Relaxed structures from a DFT study of one Pt atom on free-standing monolayer 1H-MoS2 with two neighbouring S vacancies in the upper face

They can include metastable forms and reference structures, such as a clean host or a free molecule. Learned potentials proposed many of the starting structures, and made any amorphous part.

A slab (Mo27PtS52), relaxed in r2SCAN+rVV10:
80
Lattice="14.2758 8.2421 0 -14.2758 8.2421 0 0 0 17" pbc="T T F"
S -0.808 1.406 6.769
S 2.377 1.416 6.865
S -5.559 4.143 6.939
S -2.4 4.138 6.875
S 0.808 4.124 6.885
S -10.298 6.892 6.892
S -7.136 6.894 6.95
S -3.972 6.893 6.946
S -0.794 6.896 6.929
S 8.723 6.889 6.943
S 11.907 6.901 6.858
S 10.306 9.652 6.884
S -0.788 12.367 6.912
S 2.373 12.368 6.91
S 5.554 12.376 6.943
S 0.769 15.121 6.882
S 3.97 4.138 6.957
S 7.138 4.142 6.968
S 2.384 6.878 6.953
S 5.553 6.883 6.967
S -8.73 9.647 6.955
S -5.555 9.643 6.966
S -2.384 9.638 6.953
S 0.793 9.63 6.95
S 3.968 9.625 6.958
S 7.138 9.633 6.951
S -3.957 12.391 6.954
Mo 13.473 7.896 8.344
Mo -2.326 2.287 8.376
Mo 0.716 2.262 8.38
Mo -0.797 5.022 8.442
Mo -11.915 7.817 8.4
Mo 0.783 13.292 8.447
Mo 3.932 2.302 8.497
Mo -3.96 5.042 8.483
Mo 2.367 5.031 8.495
Mo -7.14 5.058 8.5
Mo 5.548 5.052 8.523
Mo 8.737 5.068 8.511
Mo -8.738 7.806 8.493
Mo -5.552 7.803 8.513
Mo -2.379 7.797 8.5
Mo 0.79 7.792 8.5
Mo 3.962 7.796 8.518
Mo 7.15 7.807 8.512
Mo 10.349 7.826 8.456
Mo -7.145 10.553 8.522
Mo -3.959 10.561 8.515
Mo -0.793 10.555 8.502
Mo 2.377 10.554 8.501
Mo 5.554 10.55 8.508
Mo 8.742 10.554 8.488
Mo -2.339 13.331 8.477
Mo 3.947 13.309 8.473
S 2.219 1.325 9.987
S 0.73 4.038 9.993
S -5.541 4.137 10.049
S -2.332 4.057 9.991
S -0.795 6.842 10.033
S -10.388 6.905 10.005
S 8.774 6.914 10.046
S 12.027 6.999 9.985
S 10.418 9.643 9.994
S -0.767 12.431 10.035
S 2.354 12.426 10.029
S 5.533 12.397 10.047
S 3.939 4.121 10.065
S 7.148 4.148 10.075
S -7.154 6.889 10.058
S -3.956 6.866 10.056
S 2.363 6.861 10.061
S 5.558 6.89 10.074
S -8.758 9.629 10.061
S -5.549 9.638 10.073
S -2.372 9.633 10.062
S 0.792 9.629 10.057
S 3.962 9.64 10.066
S 7.161 9.644 10.061
S -3.928 12.418 10.051
Pt 0.698 15.252 10.231

A slab (Mo27PtS52), relaxed in r2SCAN+rVV10:
80
Lattice="14.2758 8.2421 0 -14.2758 8.2421 0 0 0 17" pbc="T T F"
Pt 11.812 6.824 5.882
S -0.828 1.359 7.811
S 0.762 15.088 7.811
S 2.374 1.371 7.873
S -2.41 4.113 7.914
S 0.802 4.114 7.9
S -10.312 6.88 7.9
S 11.947 6.898 7.929
S 10.309 9.631 7.934
S 2.356 12.341 7.914
S -0.781 12.355 7.934
S -5.56 4.122 7.98
S 3.969 4.101 7.998
S 7.144 4.125 8.016
S -7.145 6.88 7.986
S -3.977 6.878 7.989
S -0.801 6.88 7.965
S 2.386 6.857 7.987
S 5.559 6.856 8.012
S 8.744 6.878 7.998
S -8.739 9.629 7.998
S -5.559 9.629 8.012
S -2.384 9.627 7.995
S 0.79 9.608 7.981
S 3.968 9.601 7.989
S 7.145 9.607 7.995
S -3.947 12.376 7.998
S 5.557 12.351 7.965
Mo 0.716 2.227 9.373
Mo -2.327 2.271 9.427
Mo -11.989 7.749 9.373
Mo 13.575 7.838 9.36
Mo 0.803 13.334 9.427
Mo 3.908 2.256 9.532
Mo -7.15 5.041 9.532
Mo -3.964 5.027 9.525
Mo -0.799 5.001 9.472
Mo 2.363 5.004 9.523
Mo -8.761 7.787 9.523
Mo -2.38 7.784 9.54
Mo 0.791 7.772 9.532
Mo 10.364 7.828 9.513
Mo -0.779 10.547 9.535
Mo 2.371 10.538 9.525
Mo 5.551 10.532 9.54
Mo 8.744 10.537 9.535
Mo -2.315 13.304 9.513
Mo 3.931 13.292 9.472
Mo 5.545 5.024 9.568
Mo 8.75 5.052 9.558
Mo -5.561 7.786 9.554
Mo 3.962 7.775 9.555
Mo 7.155 7.783 9.56
Mo -7.153 10.532 9.568
Mo -3.958 10.548 9.56
S 2.136 1.233 10.994
S 0.729 3.995 11.005
S -2.331 4.05 11.03
S -10.452 6.876 11.005
S 12.099 6.986 10.996
S 2.342 12.441 11.03
S -5.551 4.126 11.088
S 3.922 4.081 11.099
S 7.149 4.128 11.118
S -0.794 6.821 11.066
S 2.361 6.835 11.092
S -7.176 6.87 11.092
S -3.96 6.854 11.096
S 5.554 6.866 11.116
S 8.785 6.897 11.097
S -8.781 9.598 11.099
S -5.553 9.619 11.116
S -2.362 9.625 11.1
S 0.797 9.614 11.088
S 3.955 9.628 11.096
S 7.154 9.627 11.1
S 10.421 9.638 11.054
S -3.911 12.403 11.097
S -0.719 12.449 11.054
S 5.51 12.387 11.066

A slab (Mo27PtS52), relaxed in r2SCAN+rVV10:
80
Lattice="14.2758 8.2421 0 -14.2758 8.2421 0 0 0 17" pbc="T T F"
Pt 2.476 1.431 5.876
S -0.825 1.366 7.802
S 0.77 15.088 7.803
S 2.38 1.374 7.926
S -2.402 4.117 7.912
S 0.807 4.098 7.911
S -10.323 6.893 7.911
S 11.939 6.893 7.881
S 10.313 9.634 7.926
S 2.364 12.346 7.912
S -0.776 12.356 7.926
S -5.556 4.125 7.976
S 3.978 4.101 8.009
S 7.143 4.124 8.022
S -7.146 6.886 7.987
S -3.975 6.88 7.986
S -0.795 6.88 7.962
S 2.39 6.853 7.987
S 5.562 6.857 8.013
S 8.742 6.873 7.991
S -8.736 9.637 8.009
S -5.556 9.631 8.013
S -2.381 9.627 7.989
S 0.794 9.611 7.976
S 3.971 9.602 7.986
S 7.146 9.609 7.989
S -3.952 12.377 7.991
S 5.561 12.356 7.962
Mo 13.553 7.825 9.34
Mo 0.689 2.228 9.399
Mo -2.325 2.269 9.419
Mo -12.002 7.726 9.399
Mo 0.802 13.336 9.419
Mo -7.145 5.042 9.529
Mo -3.959 5.028 9.521
Mo -0.793 5.005 9.473
Mo 2.367 5.003 9.528
Mo -8.759 7.791 9.528
Mo -2.376 7.785 9.536
Mo 0.794 7.775 9.529
Mo 10.382 7.816 9.493
Mo -0.779 10.549 9.528
Mo 2.375 10.542 9.52
Mo 5.554 10.534 9.536
Mo 8.746 10.536 9.528
Mo -2.316 13.326 9.493
Mo 3.938 13.296 9.473
Mo 3.933 2.271 9.554
Mo 5.548 5.03 9.575
Mo 8.751 5.053 9.558
Mo -5.557 7.788 9.554
Mo 3.966 7.778 9.554
Mo 7.161 7.788 9.555
Mo -7.146 10.532 9.575
Mo -3.951 10.55 9.555
S 2.138 1.235 10.994
S -2.329 4.046 11.027
S 0.729 4.006 11.018
S -10.442 6.87 11.018
S 12.104 6.989 10.996
S 10.425 9.626 11.038
S 2.34 12.445 11.027
S -0.727 12.458 11.039
S -5.546 4.124 11.083
S 3.929 4.098 11.115
S 7.155 4.131 11.124
S -0.79 6.826 11.064
S 2.363 6.84 11.092
S -7.17 6.869 11.091
S -3.956 6.854 11.093
S 5.561 6.876 11.117
S 8.8 6.903 11.086
S -8.763 9.596 11.115
S -5.54 9.621 11.116
S -2.357 9.627 11.096
S 0.798 9.62 11.083
S 3.958 9.632 11.093
S 7.159 9.63 11.096
S -3.898 12.412 11.086
S 5.516 12.387 11.064

A slab (Mo27PtS52), relaxed in r2SCAN+rVV10:
80
Lattice="14.2758 8.2421 0 -14.2758 8.2421 0 0 0 17" pbc="T T F"
Pt -13.447 8.718 6.165
S -0.886 1.384 7.44
S 0.756 15.022 7.439
S 2.43 1.404 7.503
S -2.432 4.13 7.612
S 0.805 4.127 7.572
S -10.299 6.875 7.571
S 11.932 6.888 7.569
S 10.288 9.64 7.636
S -0.782 12.33 7.636
S 2.362 12.311 7.612
S -5.57 4.125 7.688
S 3.99 4.114 7.707
S 7.15 4.127 7.733
S -7.144 6.884 7.693
S -3.985 6.884 7.698
S -0.804 6.881 7.667
S 2.39 6.854 7.693
S 5.566 6.857 7.725
S 8.742 6.873 7.702
S -8.717 9.639 7.706
S -5.553 9.633 7.725
S -2.387 9.619 7.703
S 0.788 9.596 7.688
S 3.97 9.589 7.698
S 7.138 9.606 7.702
S 5.558 12.346 7.666
S -3.952 12.375 7.702
Mo 0.713 2.232 9.018
Mo -11.986 7.742 9.017
Mo 13.561 7.828 8.997
Mo -2.356 2.288 9.12
Mo 0.805 13.299 9.12
Mo 3.94 2.273 9.24
Mo -7.157 5.043 9.238
Mo -3.975 5.034 9.231
Mo -0.804 4.997 9.163
Mo 2.363 4.996 9.22
Mo -8.767 7.789 9.22
Mo -2.383 7.779 9.248
Mo 0.79 7.763 9.238
Mo 10.386 7.817 9.196
Mo -0.785 10.534 9.242
Mo 2.373 10.524 9.231
Mo 5.546 10.529 9.248
Mo 8.731 10.536 9.242
Mo -2.312 13.326 9.196
Mo 3.926 13.288 9.162
Mo 5.554 5.031 9.283
Mo 8.756 5.054 9.271
Mo -5.565 7.79 9.266
Mo 3.965 7.769 9.266
Mo 7.161 7.787 9.27
Mo -7.141 10.535 9.283
Mo -3.95 10.548 9.27
S 2.134 1.231 10.628
S 0.719 3.96 10.679
S -2.34 4.053 10.728
S -10.487 6.884 10.678
S 12.139 7.008 10.68
S 10.417 9.629 10.744
S -0.727 12.448 10.744
S 2.341 12.43 10.727
S -5.56 4.127 10.795
S 3.925 4.085 10.809
S 7.158 4.132 10.835
S -0.794 6.806 10.768
S 2.358 6.82 10.797
S -7.19 6.873 10.797
S -3.966 6.855 10.807
S 5.562 6.87 10.831
S 8.809 6.906 10.797
S -8.774 9.597 10.809
S -5.544 9.622 10.831
S -2.361 9.618 10.812
S 0.795 9.605 10.795
S 3.954 9.621 10.807
S 7.15 9.629 10.812
S -3.889 12.417 10.797
S 5.497 12.392 10.767

A slab (Mo27PtS52), relaxed in r2SCAN+rVV10:
80
Lattice="14.2758 8.2421 0 -14.2758 8.2421 0 0 0 17" pbc="T T F"
S -0.607 2.003 6.662
S -2.759 14.663 6.788
S 2.518 1.46 6.904
S 10.248 9.635 6.915
S -2.406 4.358 6.974
Pt 12.661 8.302 7.001
S 0.85 15.148 7.039
S -5.565 4.164 7.111
S 4.035 4.164 7.113
S 0.902 4.253 7.054
S 8.595 6.801 7.069
S -10.274 6.881 7.055
S 7.111 9.628 7.123
S -8.666 9.652 7.112
S -0.785 12.281 7.099
S 2.409 12.351 7.104
S -7.123 6.886 7.169
S -3.972 6.935 7.183
S -0.763 6.941 7.164
S 2.414 6.914 7.186
S 5.538 6.878 7.18
S -5.554 9.601 7.216
S -2.373 9.603 7.212
S 0.821 9.616 7.188
S 3.975 9.624 7.18
S -4.027 12.226 7.171
S -7.145 12.343 7.184
S 5.552 12.378 7.154
Mo -2.305 2.458 8.306
Mo 0.945 2.249 8.447
Mo 10.281 7.699 8.457
Mo -11.875 7.984 8.478
Mo -0.756 5.057 8.633
Mo -10.29 10.537 8.596
Mo 8.756 10.54 8.605
Mo -2.389 13.174 8.649
Mo 0.757 13.303 8.564
Mo -7.137 5.049 8.705
Mo 2.426 5.038 8.686
Mo 5.568 5.043 8.738
Mo -3.952 5.062 8.666
Mo -8.755 7.811 8.674
Mo 0.823 7.795 8.748
Mo 7.146 7.795 8.694
Mo -0.764 10.526 8.739
Mo 2.395 10.556 8.724
Mo 5.563 10.553 8.715
Mo -5.559 13.263 8.71
Mo 3.941 13.328 8.67
Mo -5.563 7.784 8.763
Mo -2.361 7.784 8.756
Mo 3.984 7.807 8.753
Mo -7.143 10.531 8.755
Mo -3.974 10.491 8.781
Mo -0.332 15.744 8.992
S 10.525 9.599 9.968
S -2.308 4.021 10.106
S 0.821 3.966 10.123
S -2.316 15.113 10.099
S 3.945 4.049 10.232
S -5.514 4.086 10.212
S 8.805 6.918 10.185
S -10.458 6.99 10.156
S -8.821 9.607 10.239
S 7.216 9.647 10.227
S -0.756 12.431 10.24
S 2.314 12.483 10.208
S 0.892 0.605 10.338
S 7.15 4.135 10.302
S -3.955 6.832 10.291
S -0.76 6.818 10.275
S 2.403 6.841 10.293
S -7.194 6.87 10.272
S 5.588 6.889 10.29
S -5.575 9.598 10.336
S -2.343 9.609 10.324
S 0.829 9.633 10.3
S 3.988 9.66 10.296
S -3.952 12.365 10.281
S 5.527 12.407 10.25

A slab (Mo27PtS52), relaxed in r2SCAN+rVV10:
80
Lattice="14.2758 8.2421 0 -14.2758 8.2421 0 0 0 17" pbc="T T F"
S -0.859 1.624 6.777
S 2.544 12.227 6.85
S -2.464 4.317 6.897
S -10.198 6.843 6.921
S 10.183 9.675 6.936
S 2.375 1.395 6.956
S -5.568 4.185 7.01
S 0.801 4.158 6.974
S -7.102 6.924 7.044
S -0.813 6.934 7.044
S 8.633 6.854 7.041
S 11.777 6.856 6.999
S 3.996 9.532 7.023
S 0.773 9.605 7.049
S 7.109 9.593 7.027
S -0.849 12.326 6.975
S 5.619 12.336 6.993
S 3.951 4.099 7.094
S 7.117 4.127 7.116
S 2.361 6.849 7.068
S 5.517 6.822 7.083
S -3.985 6.983 7.059
S -8.738 9.651 7.087
S -5.56 9.682 7.112
S -2.385 9.665 7.099
S -3.98 12.392 7.088
S 0.801 15.049 7.115
Mo 0.705 2.273 8.415
Mo -2.457 2.507 8.384
Mo -11.798 7.742 8.437
Pt 12.829 8.422 8.404
Mo 0.941 13.082 8.357
Mo -0.829 5.054 8.535
Mo 2.428 10.481 8.546
Mo 4.01 13.249 8.492
Mo 3.894 2.255 8.621
Mo 2.336 5.01 8.613
Mo -7.13 5.07 8.575
Mo -3.99 5.126 8.57
Mo -8.711 7.784 8.584
Mo -5.557 7.837 8.642
Mo -2.386 7.83 8.636
Mo 0.781 7.787 8.614
Mo 3.948 7.751 8.628
Mo 7.095 7.78 8.621
Mo 10.189 7.82 8.557
Mo 5.553 10.514 8.575
Mo -0.773 10.577 8.621
Mo 8.686 10.581 8.552
Mo -2.366 13.322 8.601
Mo 5.518 5.021 8.665
Mo 8.713 5.068 8.652
Mo -7.164 10.551 8.67
Mo -3.96 10.586 8.668
Mo 0.238 15.157 9.415
S 10.341 9.712 10.033
S 2.438 12.355 10.047
S 0.683 3.996 10.075
S -2.393 4.147 10.081
S -5.56 4.159 10.126
S -10.35 6.822 10.074
S 11.938 7.02 10.122
S -12.151 9.465 10.093
S 0.826 9.637 10.146
S 7.136 9.645 10.144
S 5.551 12.37 10.102
S -0.665 12.554 10.147
S 3.891 4.074 10.194
S 7.123 4.138 10.223
S -0.8 6.85 10.151
S 2.339 6.837 10.18
S -7.155 6.879 10.166
S -3.973 6.908 10.185
S 5.52 6.864 10.203
S 8.69 6.919 10.181
S -8.79 9.587 10.181
S 3.974 9.606 10.151
S -5.557 9.655 10.22
S -2.347 9.669 10.201
S -3.925 12.44 10.203

A slab (Mo27PtS52), relaxed in r2SCAN+rVV10:
80
Lattice="14.2758 8.2421 0 -14.2758 8.2421 0 0 0 17" pbc="T T F"
S -0.814 1.971 6.487
S -2.457 4.329 7.018
S 10.229 9.636 7.033
S -2.574 14.933 6.978
S 2.384 1.408 7.061
S 0.864 4.232 7.066
S 4.01 4.132 7.18
S 7.148 4.132 7.244
S -5.585 4.163 7.178
S -10.288 6.864 7.161
S -7.125 6.89 7.22
S -3.981 6.946 7.215
S 2.413 6.895 7.23
S 5.555 6.876 7.245
S 8.676 6.854 7.187
S -0.776 6.963 7.178
S 7.115 9.628 7.211
S -8.703 9.653 7.179
S -3.959 12.334 7.246
S -0.785 12.31 7.225
S 2.4 12.347 7.22
S 5.534 12.376 7.246
S -5.551 9.64 7.253
S -2.366 9.636 7.262
S 0.822 9.63 7.265
S 3.981 9.618 7.257
S 0.762 15.174 7.422
Pt 13.114 8.339 7.752
Mo 0.622 2.257 8.406
Mo -2.304 2.43 8.376
Mo -0.789 5.067 8.629
Mo 10.339 7.765 8.633
Mo 2.403 5.012 8.723
Mo -3.974 5.076 8.714
Mo -8.734 7.806 8.747
Mo -11.792 7.955 8.667
Mo -10.325 10.497 8.679
Mo 8.749 10.56 8.697
Mo 5.561 5.038 8.792
Mo -7.138 5.057 8.773
Mo 8.741 5.053 8.788
Mo -5.557 7.808 8.797
Mo -2.37 7.795 8.786
Mo 0.811 7.78 8.787
Mo 3.982 7.787 8.812
Mo 7.155 7.799 8.78
Mo -7.148 10.547 8.799
Mo -3.966 10.531 8.82
Mo -0.772 10.526 8.827
Mo 2.409 10.533 8.816
Mo 5.563 10.543 8.802
Mo -2.352 13.224 8.792
Mo 0.764 13.205 8.762
Mo 3.941 13.319 8.785
Mo -0.211 15.475 9.645
S 0.735 3.936 10.108
S -2.308 4.044 10.139
S 10.526 9.659 10.08
S 3.925 4.033 10.284
S -5.518 4.117 10.291
S -0.779 6.805 10.296
S 2.382 6.809 10.332
S -7.159 6.887 10.331
S -3.958 6.855 10.327
S 8.797 6.927 10.291
S -10.361 6.967 10.297
S -8.807 9.611 10.308
S 7.212 9.646 10.319
S 5.548 12.399 10.337
S 7.147 4.141 10.352
S 5.577 6.871 10.354
S 11.887 6.866 10.393
S -5.572 9.624 10.368
S -2.369 9.602 10.373
S 0.825 9.592 10.367
S 3.995 9.62 10.376
S -3.956 12.369 10.36
S -0.776 12.381 10.408
S 2.363 12.414 10.356
S 1.086 0.67 10.513

A slab (Mo27PtS52), relaxed in r2SCAN+rVV10:
80
Lattice="14.2758 8.2421 0 -14.2758 8.2421 0 0 0 17" pbc="T T F"
Pt 13.363 7.719 6.216
S -0.82 1.495 7.361
S 11.71 6.764 7.387
S 0.881 15.032 7.361
S 2.39 1.384 7.522
S -5.58 4.123 7.633
S -2.43 4.13 7.557
S 0.809 4.127 7.555
S -10.3 6.885 7.555
S -0.813 6.875 7.623
S 8.673 6.857 7.633
S -2.405 9.609 7.647
S 0.777 9.596 7.633
S 7.116 9.602 7.646
S 10.279 9.637 7.553
S -4.003 12.33 7.634
S -0.794 12.331 7.554
S 2.358 12.32 7.557
S 5.544 12.348 7.622
S 3.959 4.104 7.666
S 7.111 4.109 7.679
S 5.53 6.849 7.678
S -7.154 6.875 7.653
S -3.995 6.875 7.651
S 2.373 6.856 7.653
S -8.745 9.624 7.666
S -5.582 9.612 7.678
S 3.953 9.592 7.65
Mo 13.551 7.828 8.859
Mo 0.723 2.226 9.011
Mo -2.344 2.263 9.038
Mo -11.99 7.76 9.011
Mo 0.784 13.328 9.039
Mo -0.81 4.995 9.123
Mo 10.335 7.812 9.101
Mo -2.346 13.292 9.102
Mo 3.917 13.291 9.122
Mo 3.904 2.257 9.194
Mo -7.164 5.034 9.193
Mo -3.979 5.021 9.178
Mo 2.352 5.006 9.19
Mo 5.528 5.02 9.238
Mo 8.721 5.039 9.204
Mo -8.768 7.781 9.189
Mo -5.575 7.776 9.224
Mo -2.394 7.774 9.199
Mo 0.774 7.769 9.194
Mo 3.944 7.773 9.223
Mo 7.128 7.78 9.214
Mo -7.167 10.524 9.238
Mo -3.977 10.531 9.215
Mo -0.799 10.54 9.174
Mo 2.355 10.533 9.178
Mo 5.533 10.529 9.198
Mo 8.726 10.528 9.173
S 12.12 7.002 10.523
S 2.126 1.231 10.641
S -2.345 4.022 10.666
S 0.716 3.982 10.657
S -5.561 4.107 10.74
S -0.809 6.808 10.724
S -10.472 6.876 10.657
S 8.786 6.897 10.726
S 0.774 9.62 10.741
S 10.417 9.605 10.661
S -3.913 12.408 10.726
S 2.309 12.448 10.667
S 5.489 12.385 10.723
S -0.752 12.467 10.662
S 3.907 4.077 10.769
S 7.138 4.125 10.784
S -3.97 6.84 10.758
S 2.341 6.836 10.761
S -7.188 6.857 10.761
S 5.539 6.866 10.784
S -8.794 9.592 10.769
S -5.563 9.612 10.784
S -2.372 9.622 10.753
S 3.937 9.631 10.758
S 7.144 9.625 10.752

A slab (Mo27PtS52), relaxed in r2SCAN+rVV10:
80
Lattice="14.2758 8.2421 0 -14.2758 8.2421 0 0 0 17" pbc="T T F"
S -0.83 1.877 6.573
S 0.842 4.24 7.027
S -2.465 4.305 7.01
S 2.483 12.287 7.044
S -2.555 14.99 7.027
S 2.377 1.373 7.066
S -10.295 6.877 7.138
S -0.809 6.969 7.13
S 10.271 9.633 7.062
S -0.854 12.301 7.138
S 3.975 4.121 7.182
S 7.123 4.118 7.229
S -5.572 4.153 7.164
S -7.151 6.894 7.211
S -4.004 6.942 7.193
S 2.395 6.898 7.171
S 5.559 6.854 7.208
S 8.695 6.861 7.193
S -8.745 9.624 7.216
S -5.583 9.635 7.236
S -2.388 9.644 7.217
S 0.783 9.627 7.18
S 4.012 9.583 7.173
S 7.149 9.613 7.179
S -3.998 12.348 7.21
S 5.578 12.365 7.179
S 0.736 15.08 7.26
Pt 13.202 8.277 7.942
Mo -2.281 2.44 8.417
Mo 0.664 2.357 8.433
Mo -0.808 5.086 8.599
Mo -11.915 7.794 8.638
Mo 0.851 13.107 8.579
Mo 3.893 2.287 8.716
Mo -7.136 5.049 8.746
Mo 2.366 5.045 8.695
Mo -3.978 5.078 8.7
Mo -2.388 7.81 8.748
Mo 0.791 7.797 8.722
Mo 10.347 7.787 8.672
Mo 2.415 10.504 8.7
Mo 5.572 10.53 8.738
Mo 8.761 10.554 8.692
Mo 3.952 13.281 8.692
Mo 5.533 5.032 8.771
Mo 8.716 5.043 8.776
Mo -8.759 7.784 8.754
Mo -5.577 7.803 8.781
Mo 3.974 7.779 8.751
Mo 7.145 7.793 8.754
Mo -7.174 10.539 8.791
Mo -3.979 10.538 8.784
Mo -0.786 10.552 8.761
Mo -2.414 13.252 8.774
Mo -0.224 15.07 9.621
S 0.686 4.03 10.134
S -2.307 4.075 10.145
S 10.522 9.677 10.119
S 2.106 1.341 10.161
S 2.382 12.357 10.23
S -5.522 4.118 10.277
S 3.896 4.1 10.292
S 7.115 4.135 10.339
S -0.79 6.84 10.25
S 2.358 6.848 10.284
S -10.431 6.867 10.262
S -7.174 6.868 10.322
S -3.964 6.867 10.305
S 5.553 6.873 10.318
S 8.765 6.92 10.283
S -8.814 9.614 10.311
S -5.578 9.623 10.346
S -2.364 9.63 10.326
S 0.823 9.619 10.282
S 3.983 9.615 10.295
S 7.194 9.643 10.287
S -3.984 12.354 10.338
S 5.535 12.377 10.276
S -0.72 12.508 10.341
S -2.477 15.044 10.427

A slab (Mo27PtS52), relaxed in r2SCAN+rVV10:
80
Lattice="14.2758 8.2421 0 -14.2758 8.2421 0 0 0 17" pbc="T T F"
Pt 10.339 7.771 6.287
S -0.798 1.362 7.365
S 10.34 9.759 7.413
S -2.184 15.06 7.354
S 0.834 15.07 7.384
S -2.375 4.146 7.491
S 0.829 4.112 7.496
S 8.644 6.801 7.504
S -10.278 6.874 7.502
S -11.87 9.607 7.468
S -0.736 12.331 7.514
S 2.392 12.329 7.511
S -5.549 4.14 7.563
S 3.985 4.092 7.6
S 2.401 6.85 7.591
S 5.551 6.843 7.603
S -7.124 6.88 7.589
S -3.957 6.88 7.586
S -0.774 6.88 7.565
S -8.721 9.618 7.604
S -5.543 9.617 7.61
S -2.359 9.614 7.587
S 0.815 9.598 7.582
S 3.981 9.592 7.587
S 7.15 9.605 7.566
S -7.135 12.337 7.606
S -3.936 12.358 7.568
S 5.578 12.352 7.561
Mo -0.692 16.058 8.886
Mo 0.735 2.212 8.953
Mo -2.303 2.276 8.967
Mo -11.957 7.741 8.97
Mo 10.407 7.81 9.022
Mo 0.835 13.326 9.01
Mo -7.128 5.038 9.13
Mo -3.941 5.024 9.11
Mo -0.774 5 9.066
Mo 2.382 4.996 9.126
Mo -8.737 7.779 9.131
Mo -2.358 7.778 9.138
Mo 0.811 7.768 9.138
Mo 7.157 7.783 9.128
Mo -10.348 10.491 9.135
Mo -3.934 10.54 9.143
Mo -0.758 10.539 9.127
Mo 2.393 10.533 9.125
Mo 5.57 10.527 9.127
Mo 8.753 10.536 9.094
Mo -5.516 13.27 9.126
Mo -2.292 13.306 9.058
Mo 3.956 13.285 9.073
Mo 5.561 5.015 9.165
Mo -5.539 7.781 9.156
Mo 3.977 7.768 9.156
Mo -7.136 10.522 9.17
S 12.101 6.99 10.524
S -2.31 4.026 10.609
S 0.746 3.976 10.597
S -10.43 6.867 10.609
S 8.841 6.908 10.615
S -12.126 9.467 10.587
S 10.448 9.598 10.566
S 2.36 12.438 10.63
S -0.711 12.461 10.625
S -5.524 4.106 10.671
S 3.942 4.075 10.703
S -3.937 6.841 10.693
S -0.775 6.813 10.667
S 2.379 6.827 10.698
S -7.15 6.861 10.697
S 5.581 6.864 10.709
S -8.762 9.592 10.706
S -5.523 9.619 10.713
S -2.343 9.625 10.694
S 0.814 9.614 10.689
S 3.981 9.624 10.694
S 7.184 9.621 10.674
S -7.101 12.366 10.713
S -3.878 12.412 10.66
S 5.535 12.376 10.663
